Relaxed structures from a DFT study of the reaction Cl* + H* → HCl(g) (recombinative desorption) at neighbouring atoms of two dimers in one row (Ge-Cl and Ge-H) on otherwise clean Ge(001)-2×1, strained by −3.0% in its plane

They can include metastable forms and reference structures, such as a clean host or a free molecule. Learned potentials proposed many of the starting structures, and made any amorphous part.

A slab (ClGe112H33), relaxed in r2SCAN+rVV10 with the first 64 atoms held:
146
Lattice="15.5209 0 0 0 15.5209 0 0 0 25" pbc="T T F"
H 1.94 0.792 6
H 5.82 0.792 6
H 9.701 0.792 6
H 13.581 0.792 6
H 1.94 3.088 6
H 5.82 3.088 6
H 9.701 3.088 6
H 13.581 3.088 6
H 1.94 4.672 6
H 5.82 4.672 6
H 9.701 4.672 6
H 13.581 4.672 6
H 1.94 6.968 6
H 5.82 6.968 6
H 9.701 6.968 6
H 13.581 6.968 6
H 1.94 8.552 6
H 5.82 8.552 6
H 9.701 8.552 6
H 13.581 8.552 6
H 1.94 10.849 6
H 5.82 10.849 6
H 9.701 10.849 6
H 13.581 10.849 6
H 1.94 12.433 6
H 5.82 12.433 6
H 9.701 12.433 6
H 13.581 12.433 6
H 1.94 14.729 6
H 5.82 14.729 6
H 9.701 14.729 6
H 13.581 14.729 6
Ge 1.94 1.94 7.026
Ge 5.82 1.94 7.026
Ge 9.701 1.94 7.026
Ge 13.581 1.94 7.026
Ge 1.94 5.82 7.026
Ge 5.82 5.82 7.026
Ge 9.701 5.82 7.026
Ge 13.581 5.82 7.026
Ge 1.94 9.701 7.026
Ge 5.82 9.701 7.026
Ge 9.701 9.701 7.026
Ge 13.581 9.701 7.026
Ge 1.94 13.581 7.026
Ge 5.82 13.581 7.026
Ge 9.701 13.581 7.026
Ge 13.581 13.581 7.026
Ge 0 1.94 8.47
Ge 3.88 1.94 8.47
Ge 7.76 1.94 8.47
Ge 11.641 1.94 8.47
Ge 0 5.82 8.47
Ge 3.88 5.82 8.47
Ge 7.76 5.82 8.47
Ge 11.641 5.82 8.47
Ge 0 9.701 8.47
Ge 3.88 9.701 8.47
Ge 7.76 9.701 8.47
Ge 11.641 9.701 8.47
Ge 0 13.581 8.47
Ge 3.88 13.581 8.47
Ge 7.76 13.581 8.47
Ge 11.641 13.581 8.47
Ge 3.932 0.001 9.915
Ge 7.746 0 9.904
Ge 11.69 0 9.92
Ge 3.9 3.882 9.91
Ge 7.71 3.88 9.918
Ge 11.655 3.878 9.906
Ge 15.467 3.881 9.92
Ge 3.939 7.761 9.918
Ge 7.746 7.76 9.903
Ge 11.692 7.761 9.917
Ge 15.508 7.766 9.915
Ge 3.898 11.64 9.911
Ge 7.709 11.639 9.902
Ge 11.662 11.641 9.907
Ge 15.472 11.64 9.914
Ge 15.502 15.518 9.913
Ge 9.682 11.619 11.249
Ge 1.957 0.001 11.278
Ge 1.924 3.886 11.278
Ge 9.69 3.887 11.28
Ge 1.965 7.764 11.279
Ge 9.716 7.772 11.27
Ge 1.923 11.639 11.281
Ge 9.713 15.499 11.279
Ge 5.852 0.004 11.433
Ge 5.799 3.891 11.444
Ge 13.545 3.886 11.436
Ge 5.856 7.762 11.438
Ge 13.604 7.771 11.437
Ge 5.803 11.634 11.429
Ge 13.561 11.639 11.431
Ge 13.6 15.506 11.443
Ge 1.94 1.944 12.697
Ge 9.699 1.932 12.69
Ge 1.936 5.824 12.704
Ge 9.669 5.83 12.684
Ge 1.946 9.701 12.713
Ge 9.718 9.704 12.682
Ge 9.735 13.548 12.667
Ge 1.942 13.582 12.703
Ge 5.818 1.943 12.93
Ge 13.583 1.937 12.932
Ge 5.83 5.828 12.946
Ge 13.562 5.83 12.94
Ge 5.838 9.705 12.934
Ge 5.819 13.577 12.913
Ge 13.55 9.707 12.96
Ge 13.556 13.566 12.962
Ge 7.863 13.51 14.243
Ge 3.806 1.802 14.309
Ge 11.56 1.785 14.295
Ge 0.073 2.075 14.308
Ge 7.834 2.107 14.315
Ge 0.062 5.689 14.307
Ge 7.86 5.762 14.301
Ge 3.809 5.965 14.313
Ge 11.533 6.068 14.274
Ge 3.828 9.552 14.315
Ge 7.886 9.732 14.256
Ge 0.061 9.84 14.307
Ge 11.515 9.778 14.291
Ge 0.069 13.431 14.313
Ge 11.519 13.448 14.293
Ge 3.816 13.714 14.307
Ge 8.818 0.034 15.142
Ge 2.899 3.886 15.128
Ge 10.567 3.923 15.11
Ge 0.985 7.765 15.127
Ge 2.911 11.63 15.125
Ge 0.981 15.511 15.128
Ge 8.608 7.76 15.539
Ge 8.614 11.63 15.643
Ge 0.53 3.882 15.977
Ge 8.247 3.933 15.997
Ge 3.351 7.759 15.996
Ge 0.544 11.632 15.988
Ge 11.15 15.428 15.981
Ge 3.349 15.517 15.98
Ge 11.099 7.858 16.052
Ge 11.116 11.627 16.064
H 7.763 11.656 16.927
Cl 7.477 7.788 17.433

A slab (Ge112H32), relaxed in r2SCAN+rVV10 with the first 64 atoms held:
144
Lattice="15.5209 0 0 0 15.5209 0 0 0 25" pbc="T T F"
H 1.94 0.792 6
H 5.82 0.792 6
H 9.701 0.792 6
H 13.581 0.792 6
H 1.94 3.088 6
H 5.82 3.088 6
H 9.701 3.088 6
H 13.581 3.088 6
H 1.94 4.672 6
H 5.82 4.672 6
H 9.701 4.672 6
H 13.581 4.672 6
H 1.94 6.968 6
H 5.82 6.968 6
H 9.701 6.968 6
H 13.581 6.968 6
H 1.94 8.552 6
H 5.82 8.552 6
H 9.701 8.552 6
H 13.581 8.552 6
H 1.94 10.849 6
H 5.82 10.849 6
H 9.701 10.849 6
H 13.581 10.849 6
H 1.94 12.433 6
H 5.82 12.433 6
H 9.701 12.433 6
H 13.581 12.433 6
H 1.94 14.729 6
H 5.82 14.729 6
H 9.701 14.729 6
H 13.581 14.729 6
Ge 1.94 1.94 7.026
Ge 5.82 1.94 7.026
Ge 9.701 1.94 7.026
Ge 13.581 1.94 7.026
Ge 1.94 5.82 7.026
Ge 5.82 5.82 7.026
Ge 9.701 5.82 7.026
Ge 13.581 5.82 7.026
Ge 1.94 9.701 7.026
Ge 5.82 9.701 7.026
Ge 9.701 9.701 7.026
Ge 13.581 9.701 7.026
Ge 1.94 13.581 7.026
Ge 5.82 13.581 7.026
Ge 9.701 13.581 7.026
Ge 13.581 13.581 7.026
Ge 0 1.94 8.47
Ge 3.88 1.94 8.47
Ge 7.76 1.94 8.47
Ge 11.641 1.94 8.47
Ge 0 5.82 8.47
Ge 3.88 5.82 8.47
Ge 7.76 5.82 8.47
Ge 11.641 5.82 8.47
Ge 0 9.701 8.47
Ge 3.88 9.701 8.47
Ge 7.76 9.701 8.47
Ge 11.641 9.701 8.47
Ge 0 13.581 8.47
Ge 3.88 13.581 8.47
Ge 7.76 13.581 8.47
Ge 11.641 13.581 8.47
Ge 3.941 0 9.914
Ge 7.75 0 9.907
Ge 11.701 0 9.914
Ge 15.51 0.001 9.906
Ge 3.891 3.88 9.906
Ge 7.699 3.88 9.913
Ge 11.651 3.88 9.907
Ge 15.46 3.881 9.913
Ge 3.941 7.76 9.914
Ge 7.75 7.76 9.906
Ge 11.702 7.76 9.914
Ge 15.511 7.761 9.907
Ge 3.891 11.641 9.907
Ge 7.7 11.641 9.914
Ge 11.652 11.64 9.906
Ge 15.46 11.641 9.914
Ge 1.965 0.002 11.274
Ge 1.916 3.882 11.273
Ge 9.675 3.875 11.274
Ge 1.965 7.763 11.274
Ge 9.726 7.76 11.273
Ge 1.915 11.643 11.274
Ge 9.677 11.639 11.272
Ge 9.726 15.519 11.275
Ge 5.856 0 11.433
Ge 13.616 0 11.433
Ge 5.785 3.88 11.432
Ge 13.545 3.88 11.433
Ge 5.856 7.761 11.433
Ge 13.617 7.76 11.433
Ge 5.785 11.642 11.433
Ge 13.545 11.641 11.433
Ge 1.94 1.943 12.698
Ge 9.699 1.937 12.704
Ge 1.94 5.822 12.697
Ge 9.701 5.818 12.696
Ge 1.941 9.704 12.7
Ge 9.702 9.699 12.699
Ge 1.939 13.583 12.699
Ge 9.7 13.577 12.697
Ge 5.82 1.94 12.916
Ge 13.581 1.94 12.915
Ge 5.82 5.82 12.916
Ge 13.581 5.82 12.917
Ge 5.822 9.702 12.915
Ge 13.582 9.701 12.916
Ge 5.821 13.581 12.918
Ge 13.58 13.581 12.917
Ge 3.816 1.8 14.302
Ge 11.577 1.802 14.304
Ge 0.065 2.075 14.3
Ge 7.822 2.081 14.307
Ge 0.066 5.677 14.302
Ge 7.825 5.681 14.3
Ge 3.814 5.961 14.301
Ge 11.576 5.962 14.301
Ge 3.818 9.563 14.302
Ge 11.576 9.564 14.302
Ge 0.065 9.838 14.303
Ge 7.826 9.844 14.303
Ge 0.064 13.436 14.304
Ge 7.828 13.444 14.301
Ge 3.814 13.721 14.302
Ge 11.574 13.723 14.301
Ge 8.731 0.003 15.12
Ge 2.911 3.88 15.116
Ge 10.667 3.882 15.113
Ge 0.972 7.757 15.114
Ge 8.731 7.762 15.112
Ge 2.91 11.641 15.117
Ge 10.671 11.644 15.118
Ge 0.969 15.516 15.117
Ge 3.339 -0.001 15.971
Ge 11.1 0.001 15.971
Ge 0.541 3.876 15.97
Ge 8.299 3.883 15.974
Ge 3.34 7.761 15.969
Ge 11.1 7.762 15.97
Ge 0.54 11.637 15.975
Ge 8.302 11.645 15.972

A slab (Ge112H32), relaxed in r2SCAN+rVV10 with the first 64 atoms held:
144
Lattice="15.5209 0 0 0 15.5209 0 0 0 25" pbc="T T F"
H 1.94 0.792 6
H 5.82 0.792 6
H 9.701 0.792 6
H 13.581 0.792 6
H 1.94 3.088 6
H 5.82 3.088 6
H 9.701 3.088 6
H 13.581 3.088 6
H 1.94 4.672 6
H 5.82 4.672 6
H 9.701 4.672 6
H 13.581 4.672 6
H 1.94 6.968 6
H 5.82 6.968 6
H 9.701 6.968 6
H 13.581 6.968 6
H 1.94 8.552 6
H 5.82 8.552 6
H 9.701 8.552 6
H 13.581 8.552 6
H 1.94 10.849 6
H 5.82 10.849 6
H 9.701 10.849 6
H 13.581 10.849 6
H 1.94 12.433 6
H 5.82 12.433 6
H 9.701 12.433 6
H 13.581 12.433 6
H 1.94 14.729 6
H 5.82 14.729 6
H 9.701 14.729 6
H 13.581 14.729 6
Ge 1.94 1.94 7.026
Ge 5.82 1.94 7.026
Ge 9.701 1.94 7.026
Ge 13.581 1.94 7.026
Ge 1.94 5.82 7.026
Ge 5.82 5.82 7.026
Ge 9.701 5.82 7.026
Ge 13.581 5.82 7.026
Ge 1.94 9.701 7.026
Ge 5.82 9.701 7.026
Ge 9.701 9.701 7.026
Ge 13.581 9.701 7.026
Ge 1.94 13.581 7.026
Ge 5.82 13.581 7.026
Ge 9.701 13.581 7.026
Ge 13.581 13.581 7.026
Ge 0 1.94 8.47
Ge 3.88 1.94 8.47
Ge 7.76 1.94 8.47
Ge 11.641 1.94 8.47
Ge 0 5.82 8.47
Ge 3.88 5.82 8.47
Ge 7.76 5.82 8.47
Ge 11.641 5.82 8.47
Ge 0 9.701 8.47
Ge 3.88 9.701 8.47
Ge 7.76 9.701 8.47
Ge 11.641 9.701 8.47
Ge 0 13.581 8.47
Ge 3.88 13.581 8.47
Ge 7.76 13.581 8.47
Ge 11.641 13.581 8.47
Ge 3.891 0 9.907
Ge 7.7 0 9.914
Ge 11.652 -0.001 9.906
Ge 15.461 0 9.914
Ge 3.942 3.88 9.913
Ge 7.75 3.88 9.906
Ge 11.701 3.88 9.913
Ge 15.51 3.881 9.906
Ge 3.89 7.76 9.907
Ge 7.699 7.76 9.914
Ge 11.65 7.76 9.907
Ge 15.46 7.761 9.914
Ge 3.942 11.641 9.913
Ge 7.75 11.641 9.907
Ge 11.702 11.641 9.914
Ge 15.511 11.642 9.906
Ge 1.915 0.002 11.275
Ge 1.965 3.884 11.273
Ge 9.725 3.878 11.273
Ge 1.915 7.762 11.275
Ge 9.675 7.756 11.275
Ge 1.965 11.646 11.272
Ge 9.726 11.641 11.273
Ge 9.677 15.518 11.273
Ge 5.786 0 11.433
Ge 13.546 0 11.432
Ge 5.857 3.879 11.433
Ge 13.616 3.879 11.433
Ge 5.785 7.761 11.433
Ge 13.545 7.76 11.432
Ge 5.857 11.641 11.434
Ge 13.617 11.641 11.433
Ge 1.941 1.944 12.697
Ge 9.702 1.937 12.695
Ge 1.941 5.822 12.702
Ge 9.7 5.817 12.702
Ge 1.941 9.705 12.696
Ge 9.701 9.699 12.696
Ge 1.942 13.583 12.702
Ge 9.702 13.58 12.701
Ge 5.821 1.94 12.918
Ge 13.581 1.939 12.916
Ge 5.821 5.82 12.915
Ge 13.581 5.82 12.914
Ge 5.821 9.7 12.917
Ge 13.582 9.7 12.916
Ge 5.822 13.581 12.917
Ge 13.582 13.581 12.916
Ge 0.065 1.798 14.3
Ge 7.83 1.802 14.299
Ge 3.815 2.077 14.3
Ge 11.574 2.08 14.3
Ge 3.818 5.677 14.305
Ge 11.578 5.681 14.302
Ge 0.064 5.958 14.303
Ge 7.823 5.962 14.306
Ge 0.066 9.559 14.3
Ge 7.827 9.562 14.301
Ge 3.814 9.837 14.3
Ge 11.576 9.841 14.3
Ge 3.819 13.438 14.306
Ge 11.578 13.443 14.303
Ge 0.065 13.72 14.304
Ge 7.827 13.723 14.304
Ge 10.674 0.001 15.121
Ge 0.97 3.877 15.114
Ge 8.731 3.883 15.116
Ge 2.909 7.756 15.114
Ge 10.671 7.761 15.113
Ge 0.97 11.639 15.117
Ge 8.734 11.642 15.116
Ge 2.909 15.518 15.116
Ge 0.54 0.001 15.973
Ge 8.304 0.004 15.972
Ge 3.341 3.876 15.973
Ge 11.101 3.88 15.969
Ge 0.541 7.759 15.97
Ge 8.302 7.764 15.973
Ge 3.341 11.636 15.972
Ge 11.103 11.641 15.97

A slab (ClGe112H35), relaxed in r2SCAN+rVV10 with the first 64 atoms held:
148
Lattice="15.5209 0 0 0 15.5209 0 0 0 25" pbc="T T F"
H 1.94 0.792 6
H 5.82 0.792 6
H 9.701 0.792 6
H 13.581 0.792 6
H 1.94 3.088 6
H 5.82 3.088 6
H 9.701 3.088 6
H 13.581 3.088 6
H 1.94 4.672 6
H 5.82 4.672 6
H 9.701 4.672 6
H 13.581 4.672 6
H 1.94 6.968 6
H 5.82 6.968 6
H 9.701 6.968 6
H 13.581 6.968 6
H 1.94 8.552 6
H 5.82 8.552 6
H 9.701 8.552 6
H 13.581 8.552 6
H 1.94 10.849 6
H 5.82 10.849 6
H 9.701 10.849 6
H 13.581 10.849 6
H 1.94 12.433 6
H 5.82 12.433 6
H 9.701 12.433 6
H 13.581 12.433 6
H 1.94 14.729 6
H 5.82 14.729 6
H 9.701 14.729 6
H 13.581 14.729 6
Ge 1.94 1.94 7.026
Ge 5.82 1.94 7.026
Ge 9.701 1.94 7.026
Ge 13.581 1.94 7.026
Ge 1.94 5.82 7.026
Ge 5.82 5.82 7.026
Ge 9.701 5.82 7.026
Ge 13.581 5.82 7.026
Ge 1.94 9.701 7.026
Ge 5.82 9.701 7.026
Ge 9.701 9.701 7.026
Ge 13.581 9.701 7.026
Ge 1.94 13.581 7.026
Ge 5.82 13.581 7.026
Ge 9.701 13.581 7.026
Ge 13.581 13.581 7.026
Ge 0 1.94 8.47
Ge 3.88 1.94 8.47
Ge 7.76 1.94 8.47
Ge 11.641 1.94 8.47
Ge 0 5.82 8.47
Ge 3.88 5.82 8.47
Ge 7.76 5.82 8.47
Ge 11.641 5.82 8.47
Ge 0 9.701 8.47
Ge 3.88 9.701 8.47
Ge 7.76 9.701 8.47
Ge 11.641 9.701 8.47
Ge 0 13.581 8.47
Ge 3.88 13.581 8.47
Ge 7.76 13.581 8.47
Ge 11.641 13.581 8.47
Ge 3.932 0.001 9.912
Ge 7.747 0.003 9.905
Ge 11.693 0.001 9.917
Ge 15.499 0 9.91
Ge 3.899 3.88 9.908
Ge 7.708 3.879 9.916
Ge 11.655 3.877 9.905
Ge 15.47 3.879 9.911
Ge 3.934 7.759 9.914
Ge 7.741 7.76 9.905
Ge 11.686 7.76 9.912
Ge 15.505 7.761 9.908
Ge 3.894 11.641 9.906
Ge 7.716 11.641 9.911
Ge 11.662 11.641 9.903
Ge 15.467 11.642 9.914
Ge 1.956 0.002 11.273
Ge 1.924 3.882 11.274
Ge 9.686 3.88 11.279
Ge 1.959 7.762 11.277
Ge 9.711 7.764 11.273
Ge 1.921 11.641 11.277
Ge 9.691 11.635 11.269
Ge 9.716 15.517 11.279
Ge 5.848 0.007 11.427
Ge 5.794 3.884 11.439
Ge 13.555 3.871 11.425
Ge 5.847 7.754 11.435
Ge 13.601 7.765 11.428
Ge 5.798 11.64 11.422
Ge 13.556 11.649 11.434
Ge 13.604 15.514 11.443
Ge 1.941 1.941 12.698
Ge 9.7 1.938 12.71
Ge 1.942 5.821 12.701
Ge 9.668 5.819 12.683
Ge 1.942 9.701 12.704
Ge 9.706 9.701 12.678
Ge 1.941 13.584 12.699
Ge 9.736 13.577 12.679
Ge 5.82 1.94 12.922
Ge 13.582 1.94 12.922
Ge 5.825 5.817 12.931
Ge 13.603 5.814 12.897
Ge 5.804 9.706 12.906
Ge 13.592 9.702 12.911
Ge 5.804 13.584 12.9
Ge 13.567 13.58 12.938
Ge 11.572 5.831 14.24
Ge 7.844 9.733 14.23
Ge 11.555 9.706 14.244
Ge 7.84 13.563 14.237
Ge 3.811 1.805 14.305
Ge 11.578 1.79 14.319
Ge 0.07 2.074 14.305
Ge 7.823 2.096 14.322
Ge 0.071 5.678 14.307
Ge 7.849 5.688 14.292
Ge 3.813 5.962 14.307
Ge 3.814 9.559 14.313
Ge 0.068 9.837 14.307
Ge 0.066 13.44 14.303
Ge 3.811 13.722 14.306
Ge 11.54 13.679 14.3
Ge 2.903 3.884 15.125
Ge 0.98 7.759 15.122
Ge 2.905 11.64 15.122
Ge 0.98 15.515 15.123
Ge 8.794 0.055 15.154
Ge 10.603 3.828 15.162
Ge 8.445 7.733 15.456
Ge 10.93 7.765 15.548
Ge 10.979 11.669 15.536
Ge 8.5 11.645 15.563
Ge 3.35 0.004 15.977
Ge 0.533 3.875 15.978
Ge 8.233 3.905 15.996
Ge 3.349 7.757 15.986
Ge 0.537 11.641 15.975
Ge 11.162 15.492 15.974
H 11.478 7.744 16.981
H 11.525 11.631 16.972
H 7.886 11.659 16.968
Cl 7.642 7.792 17.495

A slab (ClGe112H33), relaxed in r2SCAN+rVV10 with the first 64 atoms held:
146
Lattice="15.5209 0 0 0 15.5209 0 0 0 25" pbc="T T F"
H 1.94 0.792 6
H 5.82 0.792 6
H 9.701 0.792 6
H 13.581 0.792 6
H 1.94 3.088 6
H 5.82 3.088 6
H 9.701 3.088 6
H 13.581 3.088 6
H 1.94 4.672 6
H 5.82 4.672 6
H 9.701 4.672 6
H 13.581 4.672 6
H 1.94 6.968 6
H 5.82 6.968 6
H 9.701 6.968 6
H 13.581 6.968 6
H 1.94 8.552 6
H 5.82 8.552 6
H 9.701 8.552 6
H 13.581 8.552 6
H 1.94 10.849 6
H 5.82 10.849 6
H 9.701 10.849 6
H 13.581 10.849 6
H 1.94 12.433 6
H 5.82 12.433 6
H 9.701 12.433 6
H 13.581 12.433 6
H 1.94 14.729 6
H 5.82 14.729 6
H 9.701 14.729 6
H 13.581 14.729 6
Ge 1.94 1.94 7.026
Ge 5.82 1.94 7.026
Ge 9.701 1.94 7.026
Ge 13.581 1.94 7.026
Ge 1.94 5.82 7.026
Ge 5.82 5.82 7.026
Ge 9.701 5.82 7.026
Ge 13.581 5.82 7.026
Ge 1.94 9.701 7.026
Ge 5.82 9.701 7.026
Ge 9.701 9.701 7.026
Ge 13.581 9.701 7.026
Ge 1.94 13.581 7.026
Ge 5.82 13.581 7.026
Ge 9.701 13.581 7.026
Ge 13.581 13.581 7.026
Ge 0 1.94 8.47
Ge 3.88 1.94 8.47
Ge 7.76 1.94 8.47
Ge 11.641 1.94 8.47
Ge 0 5.82 8.47
Ge 3.88 5.82 8.47
Ge 7.76 5.82 8.47
Ge 11.641 5.82 8.47
Ge 0 9.701 8.47
Ge 3.88 9.701 8.47
Ge 7.76 9.701 8.47
Ge 11.641 9.701 8.47
Ge 0 13.581 8.47
Ge 3.88 13.581 8.47
Ge 7.76 13.581 8.47
Ge 11.641 13.581 8.47
Ge 3.928 0.003 9.908
Ge 11.697 0 9.913
Ge 15.507 0.002 9.902
Ge 3.896 3.881 9.91
Ge 7.705 3.881 9.92
Ge 11.651 3.876 9.908
Ge 15.462 3.881 9.916
Ge 3.938 7.758 9.912
Ge 7.751 7.764 9.915
Ge 11.698 7.761 9.915
Ge 15.513 7.759 9.905
Ge 3.893 11.64 9.905
Ge 7.709 11.64 9.913
Ge 11.663 11.641 9.902
Ge 15.466 11.64 9.914
Ge 7.742 15.519 9.906
Ge 1.956 0.004 11.273
Ge 9.719 0.006 11.273
Ge 1.918 3.883 11.276
Ge 9.683 3.888 11.283
Ge 9.731 7.749 11.288
Ge 1.965 7.758 11.276
Ge 1.921 11.637 11.276
Ge 9.692 11.62 11.268
Ge 5.839 0.016 11.422
Ge 13.614 0.012 11.427
Ge 5.79 3.895 11.442
Ge 13.545 3.885 11.435
Ge 5.846 7.748 11.434
Ge 13.617 7.747 11.426
Ge 5.792 11.633 11.428
Ge 13.551 11.635 11.434
Ge 1.934 1.941 12.699
Ge 9.696 1.936 12.707
Ge 1.939 5.821 12.706
Ge 9.677 5.814 12.713
Ge 1.937 9.699 12.703
Ge 9.681 9.704 12.707
Ge 1.936 13.582 12.692
Ge 9.699 13.566 12.673
Ge 5.81 1.948 12.918
Ge 13.575 1.946 12.92
Ge 5.834 5.824 12.947
Ge 13.559 5.818 12.928
Ge 5.792 9.693 12.909
Ge 13.581 9.685 12.906
Ge 5.773 13.591 12.886
Ge 13.597 13.591 12.899
Ge 7.796 13.59 14.232
Ge 3.803 1.811 14.304
Ge 11.565 1.833 14.31
Ge 0.061 2.083 14.305
Ge 7.809 2.13 14.312
Ge 0.055 5.681 14.3
Ge 7.856 5.736 14.312
Ge 3.813 5.968 14.313
Ge 11.551 5.98 14.313
Ge 11.582 9.475 14.29
Ge 3.805 9.554 14.317
Ge 7.813 9.651 14.255
Ge 0.06 9.828 14.298
Ge 0.068 13.444 14.299
Ge 3.795 13.724 14.308
Ge 11.584 13.761 14.266
Ge 0.973 0.004 15.119
Ge 8.76 0.082 15.14
Ge 2.896 3.892 15.125
Ge 10.63 3.905 15.129
Ge 0.974 7.753 15.123
Ge 2.895 11.636 15.119
Ge 10.882 11.622 15.088
Ge 8.575 7.724 15.526
Ge 8.434 11.631 15.499
Ge 3.341 0.009 15.977
Ge 11.131 0.011 15.972
Ge 0.527 3.884 15.975
Ge 8.265 3.923 15.981
Ge 11.097 7.746 16.026
Ge 3.342 7.758 15.996
Ge 0.523 11.636 15.965
H 8.056 11.674 16.982
Cl 7.497 7.782 17.452
